Relaxed structures: TiVN

Films of TiVN with (100) faces were cut to different thicknesses. Each has the bulk's composition, and bare surfaces. Indices refer to the conventional cell of the ordered crystal (P4/nmm). The in-plane lattice was held at the bulk's, and all atoms relaxed.

TiVN (P4/nmm), relaxed in BEEF-vdW (VASP):
{"group": "P4/nmm", "origin": 2, "cell": {"a": 3.051, "c": 7.202}, "sites": [["N", "2c", 0.25, 0.25, 0.1442], ["Ti", "2c", 0.25, 0.25, 0.8571], ["V", "2c", 0.25, 0.25, 0.4168]]}

The (100) surface of TiVN (P4/nmm), 4.5 Å film, relaxed in r2SCAN (VASP):
9
Lattice="3.0433 0 0 0 7.1422 0 0 0 16.0126" pbc="T T F"
N 0 1.033 6.54
V 0 2.899 6.535
Ti 0 6.206 6.671
Ti 1.522 1.106 8.006
V 1.522 4.053 8.006
N 1.522 6.133 8.006
Ti 0 6.206 9.342
N 0 1.033 9.472
V 0 2.899 9.477

The (100) surface of TiVN (P4/nmm), 4.5 Å film, relaxed in PBEsol (VASP):
9
Lattice="3.014 0 0 0 7.1277 0 0 0 16.0126" pbc="T T F"
N 0 1.035 6.547
V 0 2.892 6.553
Ti 0 6.202 6.678
Ti 1.507 1.088 8.006
V 1.507 4.045 8.006
N 1.507 6.116 8.006
Ti 0 6.202 9.334
N 0 1.035 9.466
V 0 2.892 9.459

The (100) surface of TiVN (P4/nmm), 4.5 Å film, relaxed in BEEF-vdW (VASP):
9
Lattice="3.0512 0 0 0 7.2022 0 0 0 16.0126" pbc="T T F"
N 0 1.041 6.525
V 0 2.919 6.526
Ti 0 6.269 6.665
Ti 1.526 1.111 8.006
V 1.526 4.086 8.006
N 1.526 6.181 8.006
Ti 0 6.269 9.348
N 0 1.041 9.487
V 0 2.919 9.487

The (100) surface of TiVN (P4/nmm), 6.0 Å film, relaxed in r2SCAN (VASP):
12
Lattice="3.0433 0 0 0 7.1422 0 0 0 17.5189" pbc="T T F"
V 0 2.943 6.482
N 0 1.076 6.59
Ti 0 6.246 6.647
V 1.522 4.126 7.937
N 1.522 6.148 7.943
Ti 1.522 1.109 8.036
Ti 0 6.033 9.483
N 0 0.994 9.576
V 0 3.016 9.582
Ti 1.522 0.896 10.872
N 1.522 6.066 10.929
V 1.522 4.199 11.037

The (100) surface of TiVN (P4/nmm), 6.0 Å film, relaxed in PBEsol (VASP):
12
Lattice="3.014 0 0 0 7.1277 0 0 0 17.5189" pbc="T T F"
V 0 2.912 6.499
N 0 1.066 6.591
Ti 0 6.232 6.661
V 1.507 4.115 7.964
N 1.507 6.123 7.959
Ti 1.507 1.084 8.056
Ti 0 6.043 9.463
N 0 1.005 9.56
V 0 3.012 9.555
Ti 1.507 0.896 10.858
N 1.507 6.062 10.927
V 1.507 4.216 11.02

The (100) surface of TiVN (P4/nmm), 6.0 Å film, relaxed in BEEF-vdW (VASP):
12
Lattice="3.0512 0 0 0 7.2022 0 0 0 17.5189" pbc="T T F"
V 0 2.946 6.462
N 0 1.076 6.564
Ti 0 6.3 6.641
V 1.526 4.158 7.947
N 1.526 6.192 7.947
Ti 1.526 1.109 8.044
Ti 0 6.093 9.475
N 0 1.01 9.572
V 0 3.044 9.572
Ti 1.526 0.903 10.878
N 1.526 6.127 10.955
V 1.526 4.256 11.057

The (100) surface of TiVN (P4/nmm), 7.5 Å film, relaxed in r2SCAN (VASP):
15
Lattice="3.0433 0 0 0 7.1422 0 0 0 19.0252" pbc="T T F"
V 0 2.931 6.448
N 0 1.048 6.596
Ti 0 6.188 6.675
V 1.522 4.086 7.916
Ti 1.522 1.09 7.983
N 1.522 6.119 7.976
N 0 1.022 9.513
V 0 2.965 9.513
Ti 0 6.087 9.513
Ti 1.522 1.09 11.042
N 1.522 6.119 11.049
V 1.522 4.086 11.109
Ti 0 6.188 12.35
N 0 1.048 12.429
V 0 2.931 12.577

The (100) surface of TiVN (P4/nmm), 7.5 Å film, relaxed in PBEsol (VASP):
15
Lattice="3.014 0 0 0 7.1277 0 0 0 19.0252" pbc="T T F"
V 0 2.919 6.481
N 0 1.048 6.61
Ti 0 6.189 6.697
V 1.507 4.084 7.939
Ti 1.507 1.068 8.003
N 1.507 6.101 7.991
N 0 1.025 9.513
V 0 2.955 9.513
Ti 0 6.091 9.513
Ti 1.507 1.068 11.022
N 1.507 6.101 11.034
V 1.507 4.084 11.087
Ti 0 6.189 12.328
N 0 1.048 12.415
V 0 2.919 12.544

The (100) surface of TiVN (P4/nmm), 7.5 Å film, relaxed in BEEF-vdW (VASP):
15
Lattice="3.0512 0 0 0 7.2022 0 0 0 19.0252" pbc="T T F"
V 0 2.948 6.435
N 0 1.054 6.574
Ti 0 6.251 6.665
V 1.526 4.125 7.915
Ti 1.526 1.093 7.982
N 1.526 6.169 7.971
N 0 1.03 9.513
V 0 2.984 9.513
Ti 0 6.147 9.513
Ti 1.526 1.093 11.043
V 1.526 4.125 11.11
N 1.526 6.169 11.054
Ti 0 6.251 12.36
N 0 1.054 12.451
V 0 2.948 12.591
